Relaxed structures from a DFT study of these cases:
- a 2-atom Pt cluster on Ir(111)
- a single Pt adatom on Ir(111)
- a 3-atom Pt cluster on Ir(111)
- a 4-atom Pt cluster on Ir(111)
- a 5-atom Pt cluster on Ir(111)
- a 6-atom Pt cluster on Ir(111)

They can include metastable forms and reference structures, such as a clean host or a free molecule. Learned potentials proposed many of the starting structures, and made any amorphous part.

A slab (Ir64Pt), relaxed in r2SCAN+rVV10 with the first 32 atoms held:
65
Lattice="10.8442 0 0 5.4221 9.3913 0 0 0 25.1" pbc="T T F"
Ir 1.356 0.783 2
Ir 4.067 0.783 2
Ir 6.778 0.783 2
Ir 9.489 0.783 2
Ir 2.711 3.13 2
Ir 5.422 3.13 2
Ir 8.133 3.13 2
Ir 10.844 3.13 2
Ir 4.067 5.478 2
Ir 6.778 5.478 2
Ir 9.489 5.478 2
Ir 12.2 5.478 2
Ir 5.422 7.826 2
Ir 8.133 7.826 2
Ir 10.844 7.826 2
Ir 13.555 7.826 2
Ir 2.711 1.565 4.214
Ir 5.422 1.565 4.214
Ir 8.133 1.565 4.214
Ir 10.844 1.565 4.214
Ir 4.067 3.913 4.214
Ir 6.778 3.913 4.214
Ir 9.489 3.913 4.214
Ir 12.2 3.913 4.214
Ir 5.422 6.261 4.214
Ir 8.133 6.261 4.214
Ir 10.844 6.261 4.214
Ir 13.555 6.261 4.214
Ir 6.778 8.609 4.214
Ir 9.489 8.609 4.214
Ir 12.2 8.609 4.214
Ir 14.911 8.609 4.214
Ir 0.012 0.007 6.406
Ir 2.71 0.002 6.398
Ir 5.408 0.006 6.406
Ir 8.132 0 6.387
Ir 1.357 2.346 6.397
Ir 4.063 2.346 6.398
Ir 6.775 2.349 6.393
Ir 9.489 2.349 6.394
Ir 2.71 4.681 6.406
Ir 5.422 4.693 6.393
Ir 8.132 4.695 6.39
Ir 10.843 4.693 6.393
Ir 4.066 7.043 6.387
Ir 6.779 7.044 6.394
Ir 9.486 7.044 6.394
Ir 12.198 7.043 6.387
Ir 1.328 0.767 8.602
Ir 4.094 0.767 8.602
Ir 6.782 0.779 8.562
Ir 9.483 0.78 8.563
Ir 5.439 3.14 8.572
Ir 8.133 3.13 8.566
Ir 10.827 3.141 8.572
Ir 2.711 3.162 8.601
Ir 4.066 5.484 8.562
Ir 6.777 5.478 8.566
Ir 9.489 5.478 8.566
Ir 12.2 5.485 8.563
Ir 5.417 7.823 8.563
Ir 8.133 7.806 8.572
Ir 10.85 7.823 8.563
Ir 13.556 7.826 8.563
Pt 2.712 1.566 10.605

A slab (Ir64Pt), relaxed in RPBE with the first 32 atoms held:
65
Lattice="10.9924 0 0 5.4962 9.5197 0 0 0 25.4431" pbc="T T F"
Ir 1.375 0.794 2.027
Ir 4.122 0.794 2.027
Ir 6.871 0.794 2.027
Ir 9.619 0.794 2.027
Ir 2.748 3.173 2.027
Ir 5.496 3.173 2.027
Ir 8.244 3.173 2.027
Ir 10.992 3.173 2.027
Ir 4.122 5.553 2.027
Ir 6.871 5.553 2.027
Ir 9.619 5.553 2.027
Ir 12.367 5.553 2.027
Ir 5.496 7.933 2.027
Ir 8.244 7.933 2.027
Ir 10.992 7.933 2.027
Ir 13.74 7.933 2.027
Ir 2.748 1.586 4.272
Ir 5.496 1.586 4.272
Ir 8.244 1.586 4.272
Ir 10.992 1.586 4.272
Ir 4.122 3.966 4.272
Ir 6.871 3.966 4.272
Ir 9.619 3.966 4.272
Ir 12.367 3.966 4.272
Ir 5.496 6.347 4.272
Ir 8.244 6.347 4.272
Ir 10.992 6.347 4.272
Ir 13.74 6.347 4.272
Ir 6.871 8.727 4.272
Ir 9.619 8.727 4.272
Ir 12.367 8.727 4.272
Ir 15.115 8.727 4.272
Ir 0.015 0.009 6.492
Ir 2.748 0.003 6.484
Ir 5.482 0.009 6.492
Ir 8.245 0.001 6.471
Ir 1.377 2.379 6.483
Ir 4.12 2.379 6.483
Ir 6.869 2.382 6.477
Ir 9.62 2.382 6.477
Ir 2.748 4.743 6.492
Ir 5.497 4.758 6.477
Ir 8.245 4.76 6.475
Ir 10.992 4.758 6.477
Ir 4.123 7.14 6.471
Ir 6.873 7.141 6.477
Ir 9.617 7.141 6.477
Ir 12.366 7.14 6.471
Ir 1.345 0.776 8.72
Ir 4.152 0.776 8.72
Ir 6.877 0.79 8.675
Ir 9.612 0.79 8.675
Ir 2.748 3.207 8.72
Ir 5.516 3.184 8.682
Ir 8.244 3.173 8.679
Ir 10.973 3.184 8.682
Ir 4.122 5.561 8.675
Ir 6.871 5.553 8.679
Ir 9.618 5.553 8.679
Ir 12.366 5.56 8.675
Ir 5.49 7.929 8.675
Ir 8.244 7.911 8.682
Ir 10.999 7.929 8.675
Ir 13.741 7.933 8.675
Pt 2.748 1.586 10.758

A slab (Ir64Pt), relaxed in PBEsol with the first 32 atoms held:
65
Lattice="10.834 0 0 5.417 9.3825 0 0 0 25.0764" pbc="T T F"
Ir 1.355 0.782 1.998
Ir 4.063 0.782 1.998
Ir 6.772 0.782 1.998
Ir 9.48 0.782 1.998
Ir 2.708 3.127 1.998
Ir 5.417 3.127 1.998
Ir 8.125 3.127 1.998
Ir 10.834 3.127 1.998
Ir 4.063 5.473 1.998
Ir 6.772 5.473 1.998
Ir 9.48 5.473 1.998
Ir 12.188 5.473 1.998
Ir 5.417 7.819 1.998
Ir 8.125 7.819 1.998
Ir 10.834 7.819 1.998
Ir 13.542 7.819 1.998
Ir 2.708 1.564 4.21
Ir 5.417 1.564 4.21
Ir 8.125 1.564 4.21
Ir 10.834 1.564 4.21
Ir 4.063 3.909 4.21
Ir 6.772 3.909 4.21
Ir 9.48 3.909 4.21
Ir 12.189 3.909 4.21
Ir 5.417 6.255 4.21
Ir 8.125 6.255 4.21
Ir 10.834 6.255 4.21
Ir 13.542 6.255 4.21
Ir 6.772 8.601 4.21
Ir 9.48 8.601 4.21
Ir 12.188 8.601 4.21
Ir 14.897 8.601 4.21
Ir 0.012 0.007 6.4
Ir 2.709 0.003 6.395
Ir 5.406 0.007 6.4
Ir 8.126 0.001 6.383
Ir 1.357 2.344 6.395
Ir 4.061 2.344 6.395
Ir 6.77 2.347 6.389
Ir 9.482 2.347 6.389
Ir 2.709 4.678 6.4
Ir 5.418 4.689 6.389
Ir 8.126 4.691 6.387
Ir 10.834 4.689 6.389
Ir 4.064 7.037 6.383
Ir 6.774 7.038 6.389
Ir 9.478 7.038 6.389
Ir 12.188 7.037 6.383
Ir 1.324 0.765 8.592
Ir 4.093 0.765 8.593
Ir 6.778 0.779 8.553
Ir 9.473 0.779 8.553
Ir 5.434 3.137 8.562
Ir 8.126 3.128 8.557
Ir 10.818 3.137 8.562
Ir 2.709 3.162 8.593
Ir 4.063 5.48 8.553
Ir 6.772 5.473 8.557
Ir 9.479 5.473 8.557
Ir 12.188 5.48 8.553
Ir 5.411 7.815 8.553
Ir 8.125 7.8 8.562
Ir 10.84 7.815 8.553
Ir 13.542 7.819 8.553
Pt 2.708 1.563 10.588

A slab (Ir64Pt2), relaxed in r2SCAN+rVV10 with the first 32 atoms held:
66
Lattice="10.8442 0 0 5.4221 9.3913 0 0 0 25.1" pbc="T T F"
Ir 1.356 0.783 2
Ir 4.067 0.783 2
Ir 6.778 0.783 2
Ir 9.489 0.783 2
Ir 2.711 3.13 2
Ir 5.422 3.13 2
Ir 8.133 3.13 2
Ir 10.844 3.13 2
Ir 4.067 5.478 2
Ir 6.778 5.478 2
Ir 9.489 5.478 2
Ir 12.2 5.478 2
Ir 5.422 7.826 2
Ir 8.133 7.826 2
Ir 10.844 7.826 2
Ir 13.555 7.826 2
Ir 2.711 1.565 4.214
Ir 5.422 1.565 4.214
Ir 8.133 1.565 4.214
Ir 10.844 1.565 4.214
Ir 4.067 3.913 4.214
Ir 6.778 3.913 4.214
Ir 9.489 3.913 4.214
Ir 12.2 3.913 4.214
Ir 5.422 6.261 4.214
Ir 8.133 6.261 4.214
Ir 10.844 6.261 4.214
Ir 13.555 6.261 4.214
Ir 6.778 8.609 4.214
Ir 9.489 8.609 4.214
Ir 12.2 8.609 4.214
Ir 14.911 8.609 4.214
Ir 2.726 0.003 6.419
Ir 8.121 0.009 6.405
Ir 10.844 0.003 6.388
Ir 1.355 2.348 6.394
Ir 4.071 2.333 6.418
Ir 6.777 2.345 6.4
Ir 9.486 2.352 6.394
Ir 5.422 4.687 6.396
Ir 8.135 4.694 6.396
Ir 10.838 4.695 6.394
Ir 13.552 4.694 6.388
Ir 6.786 7.047 6.396
Ir 9.49 7.045 6.4
Ir 12.186 7.049 6.405
Ir 14.907 7.046 6.384
Ir 10.848 9.388 6.4
Ir 1.325 0.789 8.568
Ir 4.018 0.811 8.606
Ir 6.82 0.781 8.597
Ir 9.489 0.781 8.562
Ir 8.143 3.141 8.577
Ir 10.84 3.132 8.569
Ir 2.69 3.154 8.568
Ir 5.419 3.176 8.602
Ir 4.062 5.486 8.559
Ir 6.767 5.484 8.562
Ir 9.484 5.464 8.576
Ir 12.2 5.478 8.562
Ir 5.414 7.827 8.56
Ir 8.093 7.805 8.603
Ir 10.866 7.788 8.598
Ir 13.561 7.822 8.558
Pt 5.482 1.505 10.635
Pt 9.571 8.589 10.635

A slab (Ir64Pt2), relaxed in r2SCAN+rVV10 with the first 32 atoms held:
66
Lattice="10.8442 0 0 5.4221 9.3913 0 0 0 25.1" pbc="T T F"
Ir 1.356 0.783 2
Ir 4.067 0.783 2
Ir 6.778 0.783 2
Ir 9.489 0.783 2
Ir 2.711 3.13 2
Ir 5.422 3.13 2
Ir 8.133 3.13 2
Ir 10.844 3.13 2
Ir 4.067 5.478 2
Ir 6.778 5.478 2
Ir 9.489 5.478 2
Ir 12.2 5.478 2
Ir 5.422 7.826 2
Ir 8.133 7.826 2
Ir 10.844 7.826 2
Ir 13.555 7.826 2
Ir 2.711 1.565 4.214
Ir 5.422 1.565 4.214
Ir 8.133 1.565 4.214
Ir 10.844 1.565 4.214
Ir 4.067 3.913 4.214
Ir 6.778 3.913 4.214
Ir 9.489 3.913 4.214
Ir 12.2 3.913 4.214
Ir 5.422 6.261 4.214
Ir 8.133 6.261 4.214
Ir 10.844 6.261 4.214
Ir 13.555 6.261 4.214
Ir 6.778 8.609 4.214
Ir 9.489 8.609 4.214
Ir 12.2 8.609 4.214
Ir 14.911 8.609 4.214
Ir -0.001 0 6.391
Ir 5.421 0 6.39
Ir 4.072 2.351 6.384
Ir 6.785 2.357 6.404
Ir 9.48 2.356 6.403
Ir 12.193 2.35 6.384
Ir 2.71 4.695 6.39
Ir 5.434 4.697 6.404
Ir 8.133 4.695 6.393
Ir 10.831 4.697 6.404
Ir 6.78 7.032 6.403
Ir 9.483 7.032 6.404
Ir 12.199 7.043 6.386
Ir 14.908 7.043 6.386
Ir 8.132 9.385 6.384
Ir 13.554 9.389 6.386
Ir 1.36 0.785 8.563
Ir 4.066 0.784 8.562
Ir 6.775 0.775 8.562
Ir 9.491 0.774 8.562
Ir 8.134 3.046 8.612
Ir 2.712 3.129 8.562
Ir 5.398 3.117 8.565
Ir 10.869 3.116 8.564
Ir 4.059 5.48 8.562
Ir 6.705 5.521 8.611
Ir 9.56 5.52 8.612
Ir 12.207 5.48 8.561
Ir 5.416 7.833 8.562
Ir 10.849 7.831 8.561
Ir 13.555 7.826 8.565
Ir 8.133 7.855 8.565
Pt 8.13 4.693 10.526
Pt 8.121 4.686 12.825

A slab (Ir64Pt2), relaxed in RPBE with the first 32 atoms held:
66
Lattice="10.9924 0 0 5.4962 9.5197 0 0 0 25.4431" pbc="T T F"
Ir 1.375 0.794 2.027
Ir 4.122 0.794 2.027
Ir 6.871 0.794 2.027
Ir 9.619 0.794 2.027
Ir 2.748 3.173 2.027
Ir 5.496 3.173 2.027
Ir 8.244 3.173 2.027
Ir 10.992 3.173 2.027
Ir 4.122 5.553 2.027
Ir 6.871 5.553 2.027
Ir 9.619 5.553 2.027
Ir 12.367 5.553 2.027
Ir 5.496 7.933 2.027
Ir 8.244 7.933 2.027
Ir 10.992 7.933 2.027
Ir 13.74 7.933 2.027
Ir 2.748 1.586 4.272
Ir 5.496 1.586 4.272
Ir 8.244 1.586 4.272
Ir 10.992 1.586 4.272
Ir 4.122 3.966 4.272
Ir 6.871 3.966 4.272
Ir 9.619 3.966 4.272
Ir 12.367 3.966 4.272
Ir 5.496 6.347 4.272
Ir 8.244 6.347 4.272
Ir 10.992 6.347 4.272
Ir 13.74 6.347 4.272
Ir 6.871 8.727 4.272
Ir 9.619 8.727 4.272
Ir 12.367 8.727 4.272
Ir 15.115 8.727 4.272
Ir 2.765 0.003 6.505
Ir 8.23 0.01 6.491
Ir 10.992 0.003 6.47
Ir 1.374 2.38 6.477
Ir 4.128 2.364 6.505
Ir 6.869 2.377 6.485
Ir 9.616 2.385 6.477
Ir 5.497 4.749 6.481
Ir 8.246 4.759 6.478
Ir 10.987 4.76 6.477
Ir 13.738 4.759 6.47
Ir 6.88 7.144 6.481
Ir 9.62 7.142 6.485
Ir 12.351 7.147 6.49
Ir 15.111 7.142 6.466
Ir 10.997 9.517 6.487
Ir 1.341 0.801 8.677
Ir 4.072 0.823 8.725
Ir 6.916 0.793 8.715
Ir 9.62 0.793 8.674
Ir 2.725 3.198 8.677
Ir 5.494 3.219 8.72
Ir 8.256 3.184 8.687
Ir 10.989 3.175 8.681
Ir 9.615 5.538 8.687
Ir 4.118 5.561 8.671
Ir 6.86 5.559 8.674
Ir 12.368 5.552 8.674
Ir 5.488 7.933 8.671
Ir 8.204 7.912 8.72
Ir 11.016 7.894 8.715
Ir 13.748 7.929 8.669
Pt 5.562 1.527 10.791
Pt 9.704 8.7 10.791

A slab (Ir64Pt2), relaxed in PBEsol with the first 32 atoms held:
66
Lattice="10.834 0 0 5.417 9.3825 0 0 0 25.0764" pbc="T T F"
Ir 1.355 0.782 1.998
Ir 4.063 0.782 1.998
Ir 6.772 0.782 1.998
Ir 9.48 0.782 1.998
Ir 2.708 3.127 1.998
Ir 5.417 3.127 1.998
Ir 8.125 3.127 1.998
Ir 10.834 3.127 1.998
Ir 4.063 5.473 1.998
Ir 6.772 5.473 1.998
Ir 9.48 5.473 1.998
Ir 12.188 5.473 1.998
Ir 5.417 7.819 1.998
Ir 8.125 7.819 1.998
Ir 10.834 7.819 1.998
Ir 13.542 7.819 1.998
Ir 2.708 1.564 4.21
Ir 5.417 1.564 4.21
Ir 8.125 1.564 4.21
Ir 10.834 1.564 4.21
Ir 4.063 3.909 4.21
Ir 6.772 3.909 4.21
Ir 9.48 3.909 4.21
Ir 12.189 3.909 4.21
Ir 5.417 6.255 4.21
Ir 8.125 6.255 4.21
Ir 10.834 6.255 4.21
Ir 13.542 6.255 4.21
Ir 6.772 8.601 4.21
Ir 9.48 8.601 4.21
Ir 12.188 8.601 4.21
Ir 14.897 8.601 4.21
Ir 2.722 0.001 6.412
Ir 8.115 0.008 6.399
Ir 10.834 0.003 6.383
Ir 1.354 2.346 6.39
Ir 4.069 2.333 6.412
Ir 6.771 2.343 6.397
Ir 9.477 2.35 6.39
Ir 5.418 4.683 6.391
Ir 8.127 4.69 6.391
Ir 10.829 4.691 6.39
Ir 13.54 4.69 6.382
Ir 6.779 7.04 6.391
Ir 9.481 7.039 6.397
Ir 12.176 7.042 6.399
Ir 14.894 7.038 6.379
Ir 10.838 9.38 6.398
Ir 4.059 5.48 8.55
Ir 5.409 7.819 8.55
Ir 13.551 7.814 8.548
Ir 1.324 0.788 8.558
Ir 4.013 0.81 8.588
Ir 6.816 0.779 8.589
Ir 9.482 0.781 8.552
Ir 8.135 3.137 8.567
Ir 10.83 3.13 8.559
Ir 2.688 3.151 8.558
Ir 5.415 3.17 8.597
Ir 6.762 5.479 8.553
Ir 9.477 5.46 8.567
Ir 12.19 5.471 8.552
Ir 8.087 7.799 8.596
Ir 10.859 7.782 8.589
Pt 5.47 1.496 10.621
Pt 9.565 8.589 10.621

A slab (Ir64Pt2), relaxed in RPBE with the first 32 atoms held:
66
Lattice="10.9924 0 0 5.4962 9.5197 0 0 0 25.4431" pbc="T T F"
Ir 1.375 0.794 2.027
Ir 4.122 0.794 2.027
Ir 6.871 0.794 2.027
Ir 9.619 0.794 2.027
Ir 2.748 3.173 2.027
Ir 5.496 3.173 2.027
Ir 8.244 3.173 2.027
Ir 10.992 3.173 2.027
Ir 4.122 5.553 2.027
Ir 6.871 5.553 2.027
Ir 9.619 5.553 2.027
Ir 12.367 5.553 2.027
Ir 5.496 7.933 2.027
Ir 8.244 7.933 2.027
Ir 10.992 7.933 2.027
Ir 13.74 7.933 2.027
Ir 2.748 1.586 4.272
Ir 5.496 1.586 4.272
Ir 8.244 1.586 4.272
Ir 10.992 1.586 4.272
Ir 4.122 3.966 4.272
Ir 6.871 3.966 4.272
Ir 9.619 3.966 4.272
Ir 12.367 3.966 4.272
Ir 5.496 6.347 4.272
Ir 8.244 6.347 4.272
Ir 10.992 6.347 4.272
Ir 13.74 6.347 4.272
Ir 6.871 8.727 4.272
Ir 9.619 8.727 4.272
Ir 12.367 8.727 4.272
Ir 15.115 8.727 4.272
Ir 0 0 6.475
Ir 5.497 0 6.475
Ir 8.245 0 6.471
Ir 4.127 2.383 6.468
Ir 6.879 2.39 6.489
Ir 9.61 2.39 6.49
Ir 12.362 2.383 6.468
Ir 2.748 4.761 6.475
Ir 5.51 4.762 6.489
Ir 8.245 4.76 6.476
Ir 10.98 4.763 6.489
Ir 4.122 7.14 6.47
Ir 6.875 7.127 6.49
Ir 9.615 7.127 6.489
Ir 12.368 7.141 6.471
Ir 8.245 9.514 6.468
Ir 1.376 0.795 8.674
Ir 4.119 0.795 8.674
Ir 6.869 0.786 8.674
Ir 9.62 0.786 8.674
Ir 8.244 3.094 8.732
Ir 2.748 3.17 8.674
Ir 5.469 3.158 8.675
Ir 11.019 3.158 8.675
Ir 4.115 5.555 8.674
Ir 6.802 5.593 8.732
Ir 9.687 5.593 8.732
Ir 12.373 5.555 8.674
Ir 5.491 7.938 8.674
Ir 10.998 7.938 8.674
Ir 13.741 7.933 8.677
Ir 8.245 7.964 8.675
Pt 8.243 4.759 10.697
Pt 8.24 4.755 13.044

A slab (Ir64Pt2), relaxed in PBEsol with the first 32 atoms held:
66
Lattice="10.834 0 0 5.417 9.3825 0 0 0 25.0764" pbc="T T F"
Ir 1.355 0.782 1.998
Ir 4.063 0.782 1.998
Ir 6.772 0.782 1.998
Ir 9.48 0.782 1.998
Ir 2.708 3.127 1.998
Ir 5.417 3.127 1.998
Ir 8.125 3.127 1.998
Ir 10.834 3.127 1.998
Ir 4.063 5.473 1.998
Ir 6.772 5.473 1.998
Ir 9.48 5.473 1.998
Ir 12.188 5.473 1.998
Ir 5.417 7.819 1.998
Ir 8.125 7.819 1.998
Ir 10.834 7.819 1.998
Ir 13.542 7.819 1.998
Ir 2.708 1.564 4.21
Ir 5.417 1.564 4.21
Ir 8.125 1.564 4.21
Ir 10.834 1.564 4.21
Ir 4.063 3.909 4.21
Ir 6.772 3.909 4.21
Ir 9.48 3.909 4.21
Ir 12.189 3.909 4.21
Ir 5.417 6.255 4.21
Ir 8.125 6.255 4.21
Ir 10.834 6.255 4.21
Ir 13.542 6.255 4.21
Ir 6.772 8.601 4.21
Ir 9.48 8.601 4.21
Ir 12.188 8.601 4.21
Ir 14.897 8.601 4.21
Ir 0 0 6.386
Ir 5.418 0 6.386
Ir 8.126 0 6.382
Ir 4.067 2.348 6.38
Ir 12.184 2.348 6.38
Ir 6.778 2.354 6.398
Ir 9.473 2.355 6.399
Ir 2.709 4.692 6.386
Ir 5.428 4.693 6.398
Ir 8.126 4.691 6.389
Ir 10.823 4.693 6.399
Ir 4.063 7.037 6.382
Ir 6.776 7.026 6.399
Ir 9.476 7.027 6.399
Ir 12.189 7.038 6.383
Ir 8.126 9.378 6.38
Ir 1.356 0.783 8.553
Ir 4.06 0.783 8.553
Ir 6.769 0.774 8.552
Ir 9.481 0.775 8.552
Ir 8.125 3.048 8.604
Ir 2.708 3.124 8.553
Ir 5.393 3.113 8.555
Ir 10.858 3.114 8.556
Ir 4.055 5.475 8.552
Ir 6.702 5.513 8.604
Ir 9.549 5.513 8.604
Ir 12.196 5.475 8.552
Ir 5.411 7.823 8.552
Ir 8.126 7.846 8.556
Ir 10.84 7.824 8.552
Ir 13.543 7.819 8.555
Pt 8.125 4.691 10.526
Pt 8.121 4.687 12.828

A slab (Ir64Pt3), relaxed in r2SCAN+rVV10 with the first 32 atoms held:
67
Lattice="10.8442 0 0 5.4221 9.3913 0 0 0 25.1" pbc="T T F"
Ir 1.356 0.783 2
Ir 4.067 0.783 2
Ir 6.778 0.783 2
Ir 9.489 0.783 2
Ir 2.711 3.13 2
Ir 5.422 3.13 2
Ir 8.133 3.13 2
Ir 10.844 3.13 2
Ir 4.067 5.478 2
Ir 6.778 5.478 2
Ir 9.489 5.478 2
Ir 12.2 5.478 2
Ir 5.422 7.826 2
Ir 8.133 7.826 2
Ir 10.844 7.826 2
Ir 13.555 7.826 2
Ir 2.711 1.565 4.214
Ir 5.422 1.565 4.214
Ir 8.133 1.565 4.214
Ir 10.844 1.565 4.214
Ir 4.067 3.913 4.214
Ir 6.778 3.913 4.214
Ir 9.489 3.913 4.214
Ir 12.2 3.913 4.214
Ir 5.422 6.261 4.214
Ir 8.133 6.261 4.214
Ir 10.844 6.261 4.214
Ir 13.555 6.261 4.214
Ir 6.778 8.609 4.214
Ir 9.489 8.609 4.214
Ir 12.2 8.609 4.214
Ir 14.911 8.609 4.214
Ir 1.364 2.356 6.405
Ir 4.066 2.367 6.432
Ir 6.768 2.355 6.405
Ir 9.488 2.359 6.407
Ir 5.423 4.701 6.399
Ir 8.131 4.697 6.405
Ir 10.845 4.697 6.405
Ir 13.554 4.701 6.399
Ir 4.066 7.023 6.407
Ir 6.78 7.027 6.404
Ir 9.488 7.033 6.396
Ir 12.196 7.027 6.404
Ir 5.422 9.387 6.384
Ir 8.133 9.386 6.387
Ir 10.844 9.386 6.388
Ir 13.554 9.387 6.384
Ir 1.344 0.748 8.563
Ir 4.066 0.743 8.562
Ir 6.789 0.748 8.563
Ir 9.489 0.772 8.56
Ir 2.697 3.064 8.592
Ir 5.436 3.064 8.592
Ir 8.151 3.105 8.608
Ir 10.826 3.105 8.608
Ir 4.066 5.515 8.591
Ir 6.793 5.514 8.604
Ir 9.488 5.483 8.588
Ir 12.183 5.514 8.604
Ir 5.418 7.831 8.557
Ir 8.132 7.824 8.564
Ir 10.844 7.824 8.565
Ir 13.557 7.831 8.557
Pt 4.067 4.025 10.684
Pt 6.655 4.039 10.663
Pt 12.324 4.039 10.663

A slab (Ir64Pt3), relaxed in r2SCAN+rVV10 with the first 32 atoms held:
67
Lattice="10.8442 0 0 5.4221 9.3913 0 0 0 25.1" pbc="T T F"
Ir 1.356 0.783 2
Ir 4.067 0.783 2
Ir 6.778 0.783 2
Ir 9.489 0.783 2
Ir 2.711 3.13 2
Ir 5.422 3.13 2
Ir 8.133 3.13 2
Ir 10.844 3.13 2
Ir 4.067 5.478 2
Ir 6.778 5.478 2
Ir 9.489 5.478 2
Ir 12.2 5.478 2
Ir 5.422 7.826 2
Ir 8.133 7.826 2
Ir 10.844 7.826 2
Ir 13.555 7.826 2
Ir 2.711 1.565 4.214
Ir 5.422 1.565 4.214
Ir 8.133 1.565 4.214
Ir 10.844 1.565 4.214
Ir 4.067 3.913 4.214
Ir 6.778 3.913 4.214
Ir 9.489 3.913 4.214
Ir 12.2 3.913 4.214
Ir 5.422 6.261 4.214
Ir 8.133 6.261 4.214
Ir 10.844 6.261 4.214
Ir 13.555 6.261 4.214
Ir 6.778 8.609 4.214
Ir 9.489 8.609 4.214
Ir 12.2 8.609 4.214
Ir 14.911 8.609 4.214
Ir 0.012 0.004 6.406
Ir 5.413 0.003 6.402
Ir 8.134 0.002 6.385
Ir 1.365 2.341 6.414
Ir 4.07 2.338 6.4
Ir 9.485 2.35 6.383
Ir 6.77 2.355 6.398
Ir 2.714 4.688 6.395
Ir 5.416 4.696 6.412
Ir 8.129 4.7 6.394
Ir 10.844 4.698 6.398
Ir 4.072 7.048 6.38
Ir 6.782 7.049 6.404
Ir 9.482 7.049 6.399
Ir 12.195 7.046 6.388
Ir 8.135 9.388 6.389
Ir 1.296 0.797 8.598
Ir 4.112 0.78 8.563
Ir 6.79 0.782 8.556
Ir 9.48 0.788 8.559
Ir 5.454 3.143 8.607
Ir 8.132 3.13 8.562
Ir 10.826 3.14 8.56
Ir 2.673 3.155 8.566
Ir 4.067 5.481 8.645
Ir 6.795 5.499 8.578
Ir 9.486 5.484 8.57
Ir 12.183 5.503 8.569
Ir 5.398 7.809 8.566
Ir 8.13 7.805 8.642
Ir 10.865 7.818 8.563
Ir 13.56 7.82 8.562
Pt 2.758 0.312 10.604
Pt 4.002 3.64 10.633
Pt 3.341 1.97 12.308

A slab (Ir64Pt3, net moment 1 μB), relaxed in r2SCAN+rVV10 with the first 32 atoms held:
67
Lattice="10.8442 0 0 5.4221 9.3913 0 0 0 25.1" pbc="T T F"
Ir 1.356 0.783 2
Ir 4.067 0.783 2
Ir 6.778 0.783 2
Ir 9.489 0.783 2
Ir 2.711 3.13 2
Ir 5.422 3.13 2
Ir 8.133 3.13 2
Ir 10.844 3.13 2
Ir 4.067 5.478 2
Ir 6.778 5.478 2
Ir 9.489 5.478 2
Ir 12.2 5.478 2
Ir 5.422 7.826 2
Ir 8.133 7.826 2
Ir 10.844 7.826 2
Ir 13.555 7.826 2
Ir 2.711 1.565 4.214
Ir 5.422 1.565 4.214
Ir 8.133 1.565 4.214
Ir 10.844 1.565 4.214
Ir 4.067 3.913 4.214
Ir 6.778 3.913 4.214
Ir 9.489 3.913 4.214
Ir 12.2 3.913 4.214
Ir 5.422 6.261 4.214
Ir 8.133 6.261 4.214
Ir 10.844 6.261 4.214
Ir 13.555 6.261 4.214
Ir 6.778 8.609 4.214
Ir 9.489 8.609 4.214
Ir 12.2 8.609 4.214
Ir 14.911 8.609 4.214
Ir 0.002 0 6.384
Ir 2.713 0 6.396
Ir 5.418 0.001 6.396
Ir 8.132 0 6.387
Ir 1.357 2.347 6.383
Ir 4.066 2.35 6.403
Ir 9.488 2.349 6.386
Ir 6.769 2.351 6.397
Ir 2.724 4.693 6.415
Ir 5.43 4.692 6.394
Ir 8.126 4.702 6.398
Ir 10.845 4.697 6.387
Ir 4.075 7.035 6.415
Ir 6.776 7.044 6.404
Ir 9.486 7.048 6.396
Ir 12.199 7.044 6.395
Ir 1.347 0.787 8.562
Ir 4.062 0.764 8.577
Ir 6.782 0.786 8.562
Ir 9.489 0.779 8.56
Ir 2.69 3.121 8.63
Ir 5.433 3.094 8.601
Ir 8.129 3.133 8.556
Ir 10.847 3.131 8.56
Ir 4.022 5.504 8.569
Ir 6.815 5.487 8.601
Ir 9.488 5.473 8.562
Ir 12.166 5.483 8.566
Ir 5.42 7.848 8.629
Ir 8.147 7.839 8.577
Ir 10.844 7.826 8.571
Ir 13.534 7.852 8.566
Pt 4.151 3.912 10.657
Pt 5.465 6.188 10.657
Pt 4.983 4.949 12.738

A slab (Ir64Pt3), relaxed in RPBE with the first 32 atoms held:
67
Lattice="10.9924 0 0 5.4962 9.5197 0 0 0 25.4431" pbc="T T F"
Ir 1.375 0.794 2.027
Ir 4.122 0.794 2.027
Ir 6.871 0.794 2.027
Ir 9.619 0.794 2.027
Ir 2.748 3.173 2.027
Ir 5.496 3.173 2.027
Ir 8.244 3.173 2.027
Ir 10.992 3.173 2.027
Ir 4.122 5.553 2.027
Ir 6.871 5.553 2.027
Ir 9.619 5.553 2.027
Ir 12.367 5.553 2.027
Ir 5.496 7.933 2.027
Ir 8.244 7.933 2.027
Ir 10.992 7.933 2.027
Ir 13.74 7.933 2.027
Ir 2.748 1.586 4.272
Ir 5.496 1.586 4.272
Ir 8.244 1.586 4.272
Ir 10.992 1.586 4.272
Ir 4.122 3.966 4.272
Ir 6.871 3.966 4.272
Ir 9.619 3.966 4.272
Ir 12.367 3.966 4.272
Ir 5.496 6.347 4.272
Ir 8.244 6.347 4.272
Ir 10.992 6.347 4.272
Ir 13.74 6.347 4.272
Ir 6.871 8.727 4.272
Ir 9.619 8.727 4.272
Ir 12.367 8.727 4.272
Ir 15.115 8.727 4.272
Ir 1.384 2.389 6.49
Ir 4.122 2.402 6.521
Ir 6.86 2.389 6.49
Ir 9.618 2.393 6.493
Ir 5.497 4.765 6.485
Ir 8.242 4.761 6.489
Ir 10.995 4.761 6.489
Ir 13.74 4.765 6.485
Ir 4.122 7.118 6.491
Ir 6.873 7.121 6.489
Ir 9.618 7.13 6.478
Ir 12.364 7.121 6.489
Ir 5.497 9.515 6.466
Ir 8.244 9.515 6.47
Ir 10.993 9.515 6.47
Ir 13.74 9.515 6.466
Ir 1.363 0.757 8.672
Ir 4.122 0.751 8.671
Ir 6.882 0.758 8.672
Ir 9.618 0.783 8.671
Ir 2.733 3.105 8.712
Ir 5.511 3.105 8.712
Ir 8.263 3.148 8.723
Ir 10.974 3.148 8.723
Ir 4.122 5.593 8.706
Ir 6.888 5.59 8.72
Ir 9.618 5.56 8.696
Ir 12.35 5.59 8.72
Ir 5.494 7.94 8.668
Ir 8.245 7.932 8.675
Ir 10.992 7.932 8.675
Ir 13.743 7.94 8.668
Pt 4.122 4.095 10.838
Pt 6.75 4.099 10.82
Pt 12.487 4.099 10.82
